Relaxed structures: R-3m BaTiF6(10-10) on P-421m BaSe3(001)

1 cell of BaTiF6(10-10) on 1 of BaSe3(001), with [1-210] along [100]; the film is strained by +1.8% and −0.5% in the plane and +0.2% along its normal. The learned potential PET-MAD placed the film on the substrate, for up to three pairs of terminations. DFT then relaxed up to 6 Å on each side of the interface, with the rest of the substrate held and the rest of the film rigid, and the same atoms of each slab alone.

The interface (21 Ba, 54 F, 36 Se and 9 Ti atoms), relaxed in r2SCAN+rVV10:
120
Lattice="7.3075 0 0 0 7.3075 0 0 0 60.48" pbc="T T F"
Se 5.935 2.296 7.476
Se 1.35 5.029 7.486
Se 7.296 3.659 8.866
Ba 7.306 0.019 9.4
Ba 3.65 3.667 9.397
Se 3.659 0.01 10.25
Se 2.22 1.436 11.487
Se 5.088 5.875 11.479
Se 1.414 5.074 11.65
Se 5.886 2.237 11.652
Se 0 3.654 12.954
Ba 0 0 13.678
Ba 3.654 3.654 13.678
Se 3.654 0 14.403
Se 2.256 1.397 15.735
Se 5.051 5.91 15.735
Se 5.91 2.256 15.851
Se 1.397 5.051 15.851
Se 0 3.654 17.183
Ba 0 0 17.907
Ba 3.654 3.654 17.907
Se 3.654 0 18.631
Se 2.256 1.397 19.963
Se 5.051 5.91 19.963
Se 5.91 2.256 20.079
Se 1.397 5.051 20.079
Se 0 3.654 21.411
Ba 0 0 22.136
Ba 3.654 3.654 22.136
Se 3.654 0 22.86
Se 2.256 1.397 24.192
Se 5.051 5.91 24.192
Se 5.91 2.256 24.308
Se 1.397 5.051 24.308
Se 0 3.654 25.64
Ba 0 0 26.364
Ba 3.654 3.654 26.364
Se 3.676 7.296 27.022
Se 2.246 1.385 28.346
Se 5.049 5.897 28.362
Se 5.857 2.258 28.603
Se 1.472 4.998 28.638
Se 0.02 3.616 29.883
Ba 7.306 0.069 30.551
Ba 3.504 3.266 30.9
Se 3.646 7.188 31.063
Se 5.07 5.674 32.143
Se 2.285 0.821 32.751
F 6.597 1.24 32.913
F 4.9 3.052 33.332
F 0.106 3.87 33.464
Ti 6.388 2.557 34.263
Ba 6.739 6.343 34.743
F 0.529 1.637 35.107
F 5.284 1.31 35.209
F 2.88 3.813 35.189
F 6.232 3.743 35.71
F 1.784 6.258 35.809
F 4.31 6.034 35.855
Ba 2.928 1.363 36.536
Ti 2.958 4.985 36.594
F 1.504 4.033 37.314
F 6.654 6.218 37.322
F 4.119 3.791 37.439
F 5.294 1.193 37.959
F 0.544 1.271 37.956
F 2.987 6.144 38.081
Ba 6.541 3.76 38.709
Ti 6.597 0.127 38.763
F 2.994 1.439 39.365
F 5.372 6.235 39.494
F 0.626 6.395 39.499
F 1.596 3.614 40.102
F 4.159 3.772 40.105
F 6.537 1.26 40.233
Ti 2.939 2.568 40.861
Ba 2.938 6.219 40.862
F 6.647 3.875 41.49
F 1.718 1.363 41.619
F 4.28 1.523 41.623
F 5.25 6.05 42.226
F 0.505 6.207 42.229
F 2.884 3.696 42.358
Ba 6.592 1.347 42.987
Ti 6.592 5.004 42.986
F 2.994 6.311 43.615
F 5.372 3.799 43.743
F 0.626 3.959 43.748
F 1.596 1.178 44.351
F 4.159 1.336 44.354
F 6.537 6.131 44.483
Ti 2.939 0.132 45.111
Ba 2.938 3.783 45.111
F 6.647 1.439 45.739
F 1.718 6.235 45.868
F 4.28 6.395 45.872
F 5.25 3.614 46.475
F 0.505 3.772 46.478
F 2.884 1.26 46.607
Ti 6.588 2.566 47.22
Ba 6.615 6.24 47.294
F 5.32 1.414 47.976
F 0.575 1.474 48
F 2.902 3.775 48.004
F 4.249 6.009 48.562
F 1.649 6.072 48.597
F 6.559 3.717 48.714
Ba 2.947 1.321 49.376
Ti 2.939 5.015 49.435
F 6.587 6.383 50.024
F 1.658 3.915 50.288
F 4.194 3.878 50.281
F 0.629 1.275 50.803
F 5.256 1.268 50.804
F 2.976 6.258 50.761
Ba 6.584 3.812 51.351
Ti 6.6 0.139 51.62
F 0.545 6.289 52.272
F 5.368 6.277 52.305
F 6.592 1.429 52.947

The strained slab of R-3m BaTiF6(10-10) alone (9 Ba, 54 F and 9 Ti atoms), relaxed in r2SCAN+rVV10:
72
Lattice="7.3075 0 0 0 7.3075 0 0 0 33.6" pbc="T T F"
F 6.589 1.299 6.871
F 0.519 3.756 7.548
F 5.338 3.759 7.525
Ti 6.572 2.582 8.2
Ba 6.606 6.206 8.443
F 0.595 1.445 9.024
F 5.229 1.45 8.998
F 2.916 3.752 9.037
F 4.236 6.1 9.526
F 1.697 6.155 9.508
F 6.565 3.642 9.794
Ba 2.923 1.388 10.438
Ti 2.939 5.002 10.36
F 6.636 6.307 11.071
F 4.209 3.937 11.214
F 1.608 4.021 11.213
F 5.298 1.239 11.787
F 0.56 1.31 11.824
F 2.971 6.241 11.796
Ba 6.564 3.785 12.52
Ti 6.597 0.151 12.567
F 2.994 1.456 13.178
F 5.372 6.252 13.307
F 0.627 6.412 13.312
F 1.596 3.63 13.915
F 4.159 3.788 13.917
F 6.538 1.276 14.046
Ti 2.939 2.584 14.674
Ba 2.939 6.236 14.675
F 6.648 3.892 15.303
F 1.718 1.38 15.432
F 4.281 1.54 15.436
F 5.25 6.066 16.039
F 0.506 6.224 16.042
F 2.884 3.712 16.171
Ba 6.593 1.364 16.8
Ti 6.593 5.02 16.799
F 2.994 6.328 17.427
F 5.372 3.816 17.556
F 0.627 3.976 17.561
F 1.596 1.194 18.164
F 4.159 1.353 18.166
F 6.538 6.148 18.295
Ti 2.939 0.149 18.923
Ba 2.939 3.8 18.924
F 6.648 1.456 19.552
F 1.718 6.252 19.681
F 4.281 6.412 19.685
F 5.25 3.63 20.288
F 0.506 3.788 20.291
F 2.884 1.276 20.42
Ti 6.589 2.582 21.033
Ba 6.615 6.257 21.107
F 5.321 1.431 21.789
F 0.575 1.491 21.813
F 2.903 3.791 21.817
F 4.25 6.026 22.375
F 1.649 6.088 22.409
F 6.559 3.734 22.527
Ba 2.947 1.338 23.189
Ti 2.939 5.032 23.248
F 6.587 6.399 23.837
F 1.658 3.932 24.101
F 4.194 3.894 24.093
F 0.629 1.291 24.616
F 5.256 1.284 24.617
F 2.977 6.275 24.574
Ba 6.585 3.829 25.164
Ti 6.6 0.156 25.433
F 0.546 6.306 26.084
F 5.369 6.294 26.118
F 6.593 1.446 26.76
